Relaxed surfaces of Zr5Sb3 (P63/mcm)

Miller indices refer to the conventional cell with roughly a = 8.4 Å, c = 5.7 Å. A slab's termination, or an adsorbate's site, needn't be the most stable one. Unless it was free, the lattice is the bulk crystal's, which may come from another functional.

A (10-10) slab (12 Sb and 20 Zr atoms, net moment 4.9 μB), relaxed in r2SCAN+rVV10:
32
Lattice="5.7533 0 0 0 8.4725 0 0 0 28.0116" pbc="T T F"
Sb 1.438 2.566 7.392
Sb 4.315 5.906 7.392
Zr 0 0 7.978
Zr 2.877 0 7.978
Zr 4.315 3.176 8.503
Zr 1.438 5.297 8.503
Sb 4.315 0.965 10.346
Zr 1.438 2.098 10.338
Zr 4.315 6.374 10.338
Sb 1.438 7.508 10.346
Zr 4.315 3.172 12.184
Zr 1.438 5.301 12.184
Zr 0 0 12.788
Zr 2.877 0 12.788
Sb 1.438 2.591 13.182
Sb 4.315 5.882 13.182
Sb 4.315 1.645 14.829
Sb 1.438 6.827 14.829
Zr 0 4.236 15.224
Zr 2.877 4.236 15.224
Zr 1.438 1.065 15.827
Zr 4.315 7.408 15.827
Zr 4.315 2.138 17.673
Sb 1.438 3.271 17.665
Sb 4.315 5.201 17.665
Zr 1.438 6.334 17.673
Zr 1.438 1.061 19.508
Zr 4.315 7.412 19.508
Zr 0 4.236 20.034
Zr 2.877 4.236 20.034
Sb 4.315 1.67 20.62
Sb 1.438 6.803 20.62

A (11-22) slab (30 Sb and 50 Zr atoms, net moment 7.1 μB), relaxed in r2SCAN+rVV10:
80
Lattice="10.2413 0 0 0 14.6749 0 0 0 25.8202" pbc="T T F"
Sb 6.633 0 7.469
Sb 6.063 4.492 7.72
Sb 6.063 10.183 7.72
Zr 1.754 1.732 7.902
Zr 1.754 12.942 7.902
Zr 8.197 2.463 8.121
Sb 0.21 4.433 8.13
Sb 0.21 10.242 8.13
Zr 8.197 12.212 8.121
Zr 3.165 4.759 8.191
Zr 3.165 9.916 8.191
Zr 5.909 7.337 8.44
Sb 9.835 0 8.622
Zr 0.379 7.337 8.834
Zr 4.904 1.861 8.862
Zr 4.904 12.814 8.862
Sb 3.217 7.337 9.636
Zr 8.242 5.457 9.871
Zr 8.242 9.218 9.871
Sb 2.707 2.877 10.384
Sb 2.707 11.797 10.384
Zr 2.225 0 10.49
Zr 7.424 0 10.496
Zr 9.955 2.422 10.46
Zr 4.843 4.934 10.515
Zr 4.843 9.741 10.515
Zr 9.955 12.253 10.46
Sb 7.013 2.851 10.777
Sb 7.013 11.824 10.777
Zr 1.402 5.478 11.051
Zr 1.402 9.197 11.051
Sb 6.486 7.337 11.269
Sb 9.959 0 12.207
Zr 4.789 1.885 12.368
Zr 4.789 12.79 12.368
Sb 9.417 4.501 12.6
Sb 9.417 10.174 12.6
Zr 1.343 2.438 12.91
Zr 6.464 4.86 12.91
Zr 3.846 7.337 12.887
Zr 9.082 7.337 12.933
Zr 6.464 9.814 12.91
Zr 1.343 12.237 12.91
Sb 3.511 4.501 13.22
Sb 3.511 10.174 13.22
Zr 8.139 1.885 13.452
Zr 8.139 12.79 13.452
Sb 2.969 0 13.613
Sb 6.443 7.337 14.551
Zr 1.285 5.478 14.769
Zr 1.285 9.197 14.769
Sb 5.915 2.851 15.043
Sb 5.915 11.824 15.043
Zr 0.462 0 15.33
Zr 5.504 0 15.324
Zr 8.085 4.934 15.306
Zr 8.085 9.741 15.306
Zr 2.974 2.422 15.36
Sb 10.221 2.877 15.436
Sb 10.221 11.797 15.436
Zr 2.974 12.253 15.36
Zr 4.686 5.457 15.949
Zr 4.686 9.218 15.949
Sb 9.712 7.337 16.184
Zr 8.025 1.861 16.959
Zr 2.307 7.337 16.986
Zr 8.025 12.814 16.959
Sb 3.094 0 17.198
Zr 7.02 7.337 17.38
Zr 9.763 4.759 17.629
Zr 9.763 9.916 17.629
Zr 4.732 2.463 17.699
Sb 2.476 4.433 17.69
Sb 2.476 10.242 17.69
Zr 4.732 12.212 17.699
Zr 0.932 1.732 17.918
Zr 0.932 12.942 17.918
Sb 6.866 4.492 18.101
Sb 6.866 10.183 18.101
Sb 6.295 0 18.351

A (10-12) slab (24 Sb and 40 Zr atoms, net moment 11.4 μB), relaxed in r2SCAN+rVV10 with the first 28 atoms held:
64
Lattice="8.4725 0 0 0 15.7624 0 0 0 25.1056" pbc="T T F"
Zr 7.395 4.363 10.532
Zr 5.314 12.244 10.532
Zr 0 7.704 10.767
Zr 4.236 15.585 10.767
Zr 2.155 2.625 11.214
Sb 5.197 2.625 11.214
Zr 2.081 10.506 11.214
Sb 7.512 10.506 11.214
Zr 4.236 5.427 11.66
Zr 0 13.308 11.66
Zr 7.395 0.887 11.895
Zr 5.314 8.769 11.895
Sb 2.598 7.865 12.249
Sb 1.638 15.746 12.249
Sb 6.835 6.316 12.856
Sb 5.874 14.197 12.856
Zr 1.078 5.412 13.211
Zr 3.159 13.294 13.211
Zr 4.236 0.873 13.446
Zr 0 8.754 13.446
Sb 3.276 3.675 13.892
Zr 6.317 3.675 13.892
Sb 0.96 11.556 13.892
Zr 6.391 11.556 13.892
Zr 4.236 6.477 14.338
Zr 0 14.358 14.338
Zr 1.078 1.937 14.573
Zr 3.159 9.819 14.573
Sb 6.877 4.099 7.431
Sb 5.832 11.98 7.431
Zr 8.429 6.505 8.147
Zr 4.28 14.386 8.147
Sb 3.341 1.431 8.182
Sb 0.895 9.313 8.182
Zr 0.817 2.922 8.545
Zr 3.419 10.804 8.545
Zr 6.296 1.606 8.746
Zr 6.413 9.488 8.746
Zr 4.235 4.204 8.925
Zr 0.001 12.085 8.925
Sb 5.811 6.757 9.418
Zr 3.134 7.834 9.387
Sb 6.897 14.639 9.418
Zr 1.102 15.715 9.387
Sb 1.705 5.284 10.059
Sb 2.531 13.165 10.059
Sb 6.768 1.016 15.046
Sb 5.941 8.897 15.046
Zr 7.37 6.347 15.719
Sb 1.575 7.424 15.688
Zr 5.339 14.228 15.719
Sb 2.661 15.305 15.688
Zr 4.237 2.096 16.181
Zr 8.472 9.977 16.181
Zr 2.176 4.693 16.359
Zr 2.06 12.575 16.359
Zr 7.655 3.377 16.56
Zr 5.054 11.259 16.56
Sb 5.131 4.868 16.923
Sb 7.577 12.75 16.923
Zr 4.192 7.676 16.958
Zr 0.044 15.557 16.958
Sb 1.596 2.201 17.675
Sb 2.64 10.082 17.675

A (11-20) slab (18 Sb and 30 Zr atoms, net moment 6 μB), relaxed in r2SCAN+rVV10:
48
Lattice="5.7533 0 0 0 14.6749 0 0 0 27.7826" pbc="T T F"
Sb 4.315 2.834 7.988
Sb 4.315 11.841 7.988
Zr 4.315 0 8.648
Sb 4.315 7.337 8.627
Zr 1.438 1.793 8.734
Zr 1.438 12.882 8.734
Zr 2.897 4.881 9.664
Zr 5.733 4.881 9.664
Zr 2.897 9.794 9.664
Zr 5.733 9.794 9.664
Sb 1.438 7.337 10.419
Zr 4.315 1.941 10.875
Zr 4.315 12.734 10.875
Sb 1.438 2.917 11.334
Sb 1.438 11.757 11.334
Zr 1.438 0 11.551
Zr 4.315 7.337 11.694
Sb 4.315 4.563 12.281
Sb 4.315 10.112 12.281
Zr 1.438 5.604 12.788
Zr 1.438 9.071 12.788
Sb 4.315 0 13.031
Zr 0 2.471 13.891
Zr 2.877 2.471 13.891
Zr 0 12.204 13.891
Zr 2.877 12.204 13.891
Sb 1.438 0 14.752
Zr 4.315 5.604 14.995
Zr 4.315 9.071 14.995
Sb 1.438 4.563 15.502
Sb 1.438 10.112 15.502
Zr 1.438 7.337 16.088
Zr 4.315 0 16.232
Sb 4.315 2.917 16.449
Sb 4.315 11.757 16.449
Zr 1.438 1.941 16.907
Zr 1.438 12.734 16.907
Sb 4.315 7.337 17.363
Zr 0.02 4.881 18.119
Zr 2.856 4.881 18.119
Zr 0.02 9.794 18.119
Zr 2.856 9.794 18.119
Zr 4.315 1.793 19.048
Zr 4.315 12.882 19.048
Zr 1.438 0 19.134
Sb 1.438 7.337 19.155
Sb 1.438 2.834 19.795
Sb 1.438 11.841 19.795

A (21-31) slab (30 Sb and 50 Zr atoms, net moment 9.4 μB), relaxed in r2SCAN+rVV10:
80
Lattice="10.2413 0 0 2.9595 13.9795 0 0 0 26.8082" pbc="T T F"
Sb 8.124 12.539 7.47
Zr 6.712 3.013 7.73
Sb 7.863 8.244 7.961
Zr 4.893 8.358 8.096
Sb 11.193 5.16 8.233
Zr 10.581 2.216 8.298
Sb 1.97 8.836 8.3
Sb 5.193 5.474 8.37
Zr 5.636 13.878 8.529
Zr 7.704 0.077 8.598
Zr 9.902 10.563 8.624
Zr 8.253 5.319 8.768
Zr 3.124 11.579 9.146
Zr 3.077 3.437 9.237
Zr 6.461 10.642 9.171
Sb 5.113 1.374 9.339
Zr 10 7.362 9.905
Sb 8.355 2.609 10.058
Zr 3.022 6.558 10.116
Zr 8.104 12.606 10.529
Zr 6.433 7.411 10.627
Sb 4.32 9.341 10.815
Sb 11.04 12.236 10.795
Zr 10.232 0.497 10.874
Zr 5.807 4.02 10.879
Zr 10.818 4.12 10.997
Sb 5.182 12.619 11.028
Sb 8.559 9.715 11.125
Zr 11.572 9.382 11.26
Zr 3.256 1.46 11.573
Zr 6.738 0.729 11.769
Sb 8.341 5.58 11.751
Sb 11.541 6.69 12.453
Zr 2.98 11.348 12.601
Zr 6.396 10.545 12.825
Zr 8.339 2.797 12.998
Sb 1.035 2.332 13.203
Zr 3.178 4.659 13.248
Sb 5.376 2.806 13.447
Zr 3.882 8.123 13.378
Zr 9.047 8.082 13.43
Sb 7.552 13.399 13.361
Zr 9.75 11.546 13.56
Sb 11.893 13.874 13.606
Zr 4.59 13.408 13.81
Zr 6.532 5.66 13.984
Zr 9.948 4.857 14.207
Sb 11.629 9.516 14.355
Zr 3.23 1.497 15.039
Sb 4.587 10.626 15.058
Zr 6.712 0.766 15.235
Zr 11.598 6.823 15.548
Sb 4.369 6.49 15.683
Sb 7.746 3.586 15.78
Zr 12.351 12.085 15.812
Zr 9.978 1.729 15.934
Zr 7.121 12.185 15.929
Sb 1.889 3.969 16.014
Sb 8.608 6.864 15.993
Zr 6.495 8.794 16.181
Zr 4.824 3.599 16.279
Zr 9.906 9.647 16.692
Sb 4.573 13.597 16.75
Zr 2.928 8.843 16.903
Sb 4.856 0.852 17.469
Zr 6.468 5.563 17.638
Zr 9.852 12.769 17.571
Zr 9.805 4.626 17.663
Zr 4.675 10.886 18.041
Zr 2.265 2.149 18.21
Zr 3.026 5.642 18.184
Zr 7.293 2.327 18.279
Sb 7.735 10.732 18.438
Zr 9.629 0.01 18.51
Sb 10.958 7.369 18.508
Sb 11.977 11.045 18.575
Zr 8.035 7.847 18.712
Sb 5.065 7.962 18.847
Zr 6.216 13.193 19.078
Sb 4.804 3.667 19.339

A (10-11) slab (18 Sb and 30 Zr atoms, net moment 6.4 μB), relaxed in r2SCAN+rVV10:
48
Lattice="8.4725 0 0 4.2363 9.3241 0 0 0 28.6218" pbc="T T F"
Sb 6.646 0.146 8.187
Sb 5.05 4.251 8.358
Zr 4.051 7.07 8.387
Zr 7.725 5.573 8.473
Zr 2.108 4.608 8.956
Sb 6.699 8.335 8.958
Zr 4.201 1.445 9.057
Zr 7.234 2.871 9.851
Zr 9.367 7.559 10.138
Sb 1.529 2.153 10.232
Zr 4.164 8.971 10.558
Zr 6.272 6.157 10.955
Sb 3.29 6.229 11.055
Zr 4.161 3.358 11.239
Sb 5.773 0.885 11.548
Zr 3.025 0.122 11.878
Zr 9.434 4.767 11.972
Sb 6.752 3.89 12.677
Zr 8.447 1.459 12.773
Sb 5.185 7.993 13.206
Zr 10.639 7.967 13.233
Sb 2.553 2.665 13.613
Zr 4.229 5.121 13.585
Zr 7.478 6.531 14.184
Zr 5.231 1.895 14.438
Zr 8.48 3.305 15.037
Sb 10.156 5.761 15.009
Sb 7.523 0.433 15.416
Zr 2.07 0.459 15.389
Zr 4.262 6.967 15.849
Sb 5.957 4.535 15.945
Zr 3.275 3.659 16.65
Zr 9.684 8.304 16.744
Sb 6.936 7.541 17.074
Zr 8.548 5.068 17.382
Sb 9.418 2.197 17.567
Zr 6.437 2.269 17.667
Zr 4.309 8.779 18.064
Sb 11.18 6.273 18.39
Zr 3.342 0.867 18.484
Zr 5.475 5.555 18.771
Zr 8.508 6.981 19.565
Sb 6.01 0.091 19.664
Zr 2.128 3.817 19.666
Zr 4.983 2.853 20.148
Zr 8.658 1.356 20.235
Sb 7.659 4.175 20.263
Sb 6.063 8.28 20.435

A (11-21) slab (24 Sb and 40 Zr atoms, net moment 0.4 μB), relaxed in r2SCAN+rVV10:
64
Lattice="10.2413 0 0 -0.2726 10.2377 0 0 0 28.6748" pbc="T T F"
Zr 5.985 3.357 7.815
Zr 6.34 10 7.763
Zr 4.029 5.426 8.304
Sb 8.455 4.451 8.718
Sb 4.18 8.379 8.65
Sb 8.622 8.741 8.941
Sb 1.138 1.072 9.192
Zr 8.345 1.473 9.235
Zr 6.521 6.571 9.233
Zr 1.299 8.263 9.263
Sb 1.406 5.361 9.568
Sb 5.32 1.413 9.699
Zr 3.16 3.185 10.255
Zr 10.016 3.158 10.892
Zr 6.46 4.002 10.937
Zr 9.124 6.53 10.859
Zr 6.378 9.226 10.901
Zr 2.918 9.989 10.943
Zr 3.934 6.646 11.086
Zr 9.741 9.955 11.66
Sb 7.819 1.553 12.134
Sb 1.35 7.798 12.138
Zr 4.843 1.44 12.631
Sb 1.861 1.879 12.611
Zr 1.343 4.839 12.62
Sb 4.257 4.347 12.818
Sb 8.654 4.744 13.077
Sb 4.584 8.776 13.119
Zr 6.443 6.573 13.303
Zr 6.491 3.122 14.34
Zr 2.932 6.556 14.335
Zr 9.795 7.375 14.322
Zr 2.036 9.852 14.295
Zr 9.87 2.303 14.353
Zr 7.115 10.064 14.38
Zr 2.981 3.104 15.372
Sb 4.839 0.901 15.556
Sb 0.769 4.934 15.598
Sb 5.166 5.331 15.857
Zr 4.581 8.237 16.044
Zr 8.08 4.839 16.055
Sb 7.562 7.799 16.064
Sb 8.073 1.88 16.537
Sb 1.605 8.125 16.541
Zr 9.651 9.961 17.015
Zr 5.49 3.032 17.588
Zr 2.964 5.676 17.738
Zr 6.233 9.926 17.732
Zr 3.045 0.452 17.774
Zr 0.299 3.148 17.816
Zr 9.649 6.52 17.783
Zr 6.263 6.493 18.42
Sb 4.104 8.265 18.976
Sb 8.018 4.317 19.106
Zr 8.125 1.415 19.412
Zr 2.902 3.106 19.442
Zr 1.079 8.205 19.44
Sb 8.286 8.605 19.483
Sb 0.802 0.937 19.734
Sb 5.243 1.299 20.025
Sb 0.968 5.227 19.957
Zr 5.395 4.252 20.37
Zr 3.438 6.32 20.86
Zr 2.811 9.915 20.912

A (0001) slab (12 Sb and 20 Zr atoms, net moment 3.1 μB), relaxed in r2SCAN+rVV10:
32
Lattice="8.4725 0 0 -4.2363 7.3374 0 0 0 26.5066" pbc="T T F"
Zr 4.236 2.446 7.623
Sb 1.632 2.933 8.681
Sb -2.512 4.457 8.681
Sb 0.88 7.284 8.681
Zr 2.043 0.03 9.221
Zr 7.425 1.754 9.221
Zr 3.241 5.553 9.221
Zr 0 4.892 10.273
Zr 4.236 2.446 10.395
Zr 6.304 0.008 11.706
Zr 1.091 1.874 11.706
Zr 5.314 5.456 11.706
Sb -1.631 2.862 11.856
Sb 2.573 4.493 11.856
Sb -0.942 7.319 11.856
Zr 0 4.892 13.244
Zr 4.236 2.446 13.263
Sb 5.178 0.018 14.651
Sb 1.663 2.844 14.651
Sb 5.868 4.475 14.651
Zr -1.078 1.882 14.801
Zr 3.146 5.463 14.801
Zr -2.068 7.33 14.801
Zr 0 4.892 16.111
Zr 4.236 2.446 16.233
Zr 0.995 1.784 17.285
Zr -3.189 5.583 17.285
Zr 2.194 7.307 17.285
Sb 3.356 0.053 17.826
Sb 6.748 2.88 17.826
Sb 2.604 4.404 17.826
Zr 0 4.892 18.884

A (10-11) slab (18 Sb and 30 Zr atoms, net moment 5.4 μB), relaxed in r2SCAN+rVV10 with the first 16 atoms held:
48
Lattice="8.4725 0 0 4.2363 9.3241 0 0 0 27.9834" pbc="T T F"
Zr 3.159 0.132 12.027
Zr 9.55 4.744 12.067
Sb 6.835 3.98 12.666
Zr 8.473 1.476 12.802
Sb 5.197 7.987 13.179
Zr 10.628 7.987 13.179
Zr 4.236 5.175 13.556
Sb 2.598 2.671 13.692
Zr 5.314 1.907 14.291
Zr 7.395 6.519 14.331
Sb 10.111 5.755 14.93
Zr 8.473 3.251 15.065
Zr 2.081 0.438 15.443
Sb 7.512 0.438 15.443
Zr 4.236 6.95 15.82
Sb 5.874 4.446 15.956
Zr 0.962 1.399 7.91
Sb 6.742 0.286 8.019
Zr 4.115 7.145 8.342
Sb 5.175 4.34 8.421
Zr 7.887 5.597 8.416
Sb 6.812 8.377 8.787
Zr 2.167 4.415 8.854
Zr 4.181 1.572 9.001
Zr 7.396 2.898 9.785
Zr 9.489 7.69 9.958
Sb 1.674 2.187 10.535
Zr 4.247 9.013 10.501
Zr 6.329 6.241 10.897
Sb 3.296 6.23 10.959
Zr 4.258 3.415 11.276
Sb 5.864 0.917 11.433
Zr 3.161 3.663 16.579
Zr 9.637 8.302 16.733
Sb 6.89 7.503 17.134
Zr 8.533 5.039 17.355
Sb 9.391 2.15 17.595
Zr 6.391 2.31 17.858
Zr 4.291 8.721 18.076
Sb 11.157 6.233 18.357
Zr 3.342 0.825 18.525
Zr 5.461 5.477 18.784
Zr 2.34 3.677 19.587
Zr 8.502 6.925 19.603
Sb 5.989 0.063 19.658
Sb 7.739 4.087 20.138
Zr 8.669 1.292 20.261
Sb 6.055 8.218 20.448

A (20-21) slab (24 Sb and 40 Zr atoms, net moment 3.3 μB), relaxed in r2SCAN+rVV10:
64
Lattice="8.4725 0 0 4.2363 13.6469 0 0 0 27.229" pbc="T T F"
Sb 6.028 13.213 7.563
Zr 4.293 0.859 8.135
Sb 5.307 6.024 8.161
Zr 1.31 2.703 8.464
Zr 2.339 5.868 8.455
Zr 4.463 10.959 8.497
Sb 10.204 12.219 8.739
Sb 6.943 2.249 8.752
Zr 8.916 9.467 9.212
Zr 4.28 3.51 9.473
Sb 3.216 8.504 9.631
Zr 7.527 5.104 9.805
Zr 6.188 8.451 9.859
Zr 4.244 13.436 9.958
Zr 7.515 11.986 10.064
Sb 2.701 1.247 10.589
Sb 1.741 4.456 10.778
Zr 4.261 5.942 11.03
Zr 5.478 0.7 11.075
Zr 9.552 7.401 11.329
Sb 5.139 10.937 11.3
Zr 10.595 10.95 11.352
Zr 8.487 2.199 11.501
Sb 5.919 3.636 11.962
Sb 6.814 6.911 12.213
Zr 4.234 8.394 12.554
Zr 7.463 9.888 12.654
Sb 11.756 13.382 12.832
Zr 6.27 13.31 12.868
Zr 3.283 3.053 13.03
Zr 8.491 4.624 13.126
Sb 2.61 6.101 13.55
Sb 10.099 9.358 13.679
Zr 4.217 10.835 14.104
Zr 9.426 12.406 14.199
Sb 0.953 2.077 14.397
Zr 6.439 2.148 14.361
Zr 5.246 5.571 14.575
Zr 8.475 7.064 14.675
Sb 5.895 8.548 15.016
Sb 6.79 11.823 15.268
Zr 4.222 13.26 15.728
Zr 2.114 4.508 15.877
Sb 7.569 4.522 15.929
Zr 3.157 8.057 15.9
Zr 2.994 1.111 16.154
Zr 8.447 9.517 16.199
Sb 10.967 11.002 16.451
Sb 5.772 0.565 16.64
Zr 5.194 3.473 17.165
Zr 8.464 2.023 17.271
Zr 6.52 7.008 17.37
Zr 5.182 10.355 17.424
Sb 9.492 6.955 17.598
Zr 8.429 11.948 17.756
Zr 3.793 5.991 18.017
Sb 2.505 3.24 18.49
Sb 5.766 13.21 18.477
Zr 8.246 4.5 18.732
Zr 10.369 9.591 18.774
Zr 11.399 12.755 18.765
Zr 4.179 0.952 19.094
Sb 7.402 9.434 19.068
Sb 6.68 2.246 19.666

A (11-21) slab (24 Sb and 40 Zr atoms, net moment 4.4 μB), relaxed in r2SCAN+rVV10 with the first 23 atoms held:
64
Lattice="10.2413 0 0 -0.2726 10.2377 0 0 0 28.2585" pbc="T T F"
Zr 6.381 6.553 11.873
Zr 9.885 2.31 12.682
Zr 6.464 3.133 12.696
Zr 2.959 6.545 12.696
Zr 9.78 7.368 12.711
Zr 2.046 9.943 12.682
Zr 7.105 9.972 12.711
Zr 3.043 3.125 13.52
Sb 4.862 0.926 13.936
Sb 0.796 4.885 13.936
Sb 5.123 5.261 14.323
Zr 8.08 4.792 14.402
Zr 4.575 8.205 14.402
Sb 7.533 7.736 14.482
Sb 8.067 1.833 14.868
Sb 1.618 8.112 14.868
Zr 9.613 9.872 15.285
Zr 3.043 0.45 16.123
Zr 5.55 3.025 16.093
Zr 0.369 3.054 16.123
Zr 2.876 5.629 16.093
Zr 9.696 6.452 16.108
Zr 6.192 9.864 16.108
Sb 8.31 8.534 7.363
Sb 1.136 1.166 7.458
Zr 8.424 1.151 7.634
Zr 0.926 8.452 7.634
Sb 5.475 1.499 7.974
Sb 1.352 5.513 7.974
Zr 3.198 3.284 8.629
Zr 9.959 3.254 9.175
Zr 2.987 10.042 9.175
Zr 6.571 4.046 9.374
Zr 9.054 6.643 9.375
Zr 3.869 6.677 9.374
Zr 6.4 9.227 9.375
Zr 9.699 9.961 9.888
Sb 7.849 1.583 10.52
Sb 1.374 7.888 10.52
Sb 1.82 1.869 10.841
Zr 4.818 1.485 10.958
Zr 1.356 4.855 10.958
Sb 4.304 4.42 11.097
Sb 8.648 4.766 11.469
Sb 4.534 8.772 11.469
Zr 6.259 6.428 17.037
Sb 8.109 4.222 17.297
Sb 4.004 8.219 17.297
Sb 8.358 8.584 17.62
Zr 8.116 1.292 17.825
Zr 1.075 8.148 17.825
Zr 3.053 3.136 17.965
Sb 0.918 0.943 18.121
Sb 5.153 1.149 18.377
Sb 1.012 5.181 18.377
Zr 6.316 3.704 19.399
Zr 3.534 6.412 19.399
Zr 8.648 6.354 19.389
Zr 6.122 8.814 19.389
Zr 9.609 3.031 19.541
Zr 2.775 9.686 19.541
Zr 9.347 9.6 20.12
Sb 7.59 1.307 20.847
Sb 1.104 7.622 20.847

A (30-31) slab (30 Sb and 50 Zr atoms, net moment 7.2 μB), relaxed in r2SCAN+rVV10 with the first 28 atoms held:
80
Lattice="8.4725 0 0 4.2363 18.7548 0 0 0 26.3131" pbc="T T F"
Sb 5.874 10.152 11.108
Sb 0.96 3.748 11.468
Zr 6.391 3.748 11.468
Sb 10.111 16.098 11.828
Zr 3.159 9.773 12.002
Zr 8.473 11.323 12.031
Zr 4.236 17.575 12.031
Zr 5.314 0.37 12.061
Sb 11.071 12.8 12.234
Zr 2.081 6.395 12.594
Sb 7.512 6.395 12.594
Sb 6.835 18.745 12.954
Zr 5.314 12.42 13.127
Zr 8.473 1.467 13.157
Zr 3.159 3.018 13.186
Zr 8.473 13.97 13.157
Sb 5.874 15.447 13.359
Zr 6.391 9.042 13.719
Sb 9.433 9.042 13.719
Sb 5.874 2.638 14.079
Zr 8.473 4.115 14.282
Zr 5.314 5.665 14.311
Zr 11.631 15.067 14.253
Zr 8.473 16.618 14.282
Sb 11.071 18.094 14.485
Sb 7.512 11.69 14.845
Zr 10.554 11.69 14.845
Sb 2.598 5.285 15.205
Zr 8.49 0.721 7.725
Sb 2.628 2.261 7.672
Sb 11.706 14.528 8.024
Sb 6.984 8.272 8.316
Zr 6.199 14.468 8.315
Zr 7.97 18.227 8.455
Zr 8.516 3.313 8.707
Sb 5.955 4.842 8.73
Zr 4.363 9.453 8.789
Zr 5.303 1.929 8.869
Zr 7.328 11.346 8.865
Sb 5.278 17.208 9.12
Zr 10.767 17.229 9.267
Sb 10.149 10.879 9.38
Zr 8.466 6.042 9.769
Zr 4.28 12.274 9.757
Zr 9.511 13.872 9.808
Sb 2.649 7.356 9.881
Zr 3.411 4.332 10.074
Zr 2.092 1.133 10.392
Sb 7.544 1.107 10.406
Zr 5.429 7.108 10.715
Zr 8.552 8.699 10.849
Sb 6.817 13.461 10.814
Zr 4.24 14.929 10.885
Zr 7.39 16.452 10.957
Zr 4.232 0.509 15.428
Zr 5.319 17.741 15.356
Sb 1.655 1.977 15.499
Zr 8.393 6.739 15.464
Zr 3.044 8.329 15.598
Zr 6.38 14.305 15.921
Sb 9.401 14.331 15.907
Zr 5.061 11.105 16.239
Sb 5.823 8.082 16.432
Zr 7.434 1.565 16.505
Zr 8.479 9.396 16.544
Zr 4.193 3.163 16.557
Sb 6.796 4.559 16.934
Zr 10.415 16.964 17.046
Sb 7.431 16.984 17.193
Zr 1.144 4.091 17.448
Zr 3.17 13.508 17.444
Zr 4.11 5.985 17.524
Sb 2.517 10.596 17.584
Zr 8.429 12.124 17.606
Zr 4.739 15.966 17.858
Zr 2.273 0.97 17.998
Sb 9.961 7.166 17.997
Sb 5.239 0.909 18.289
Sb 5.844 13.176 18.641
Zr 8.455 14.716 18.588
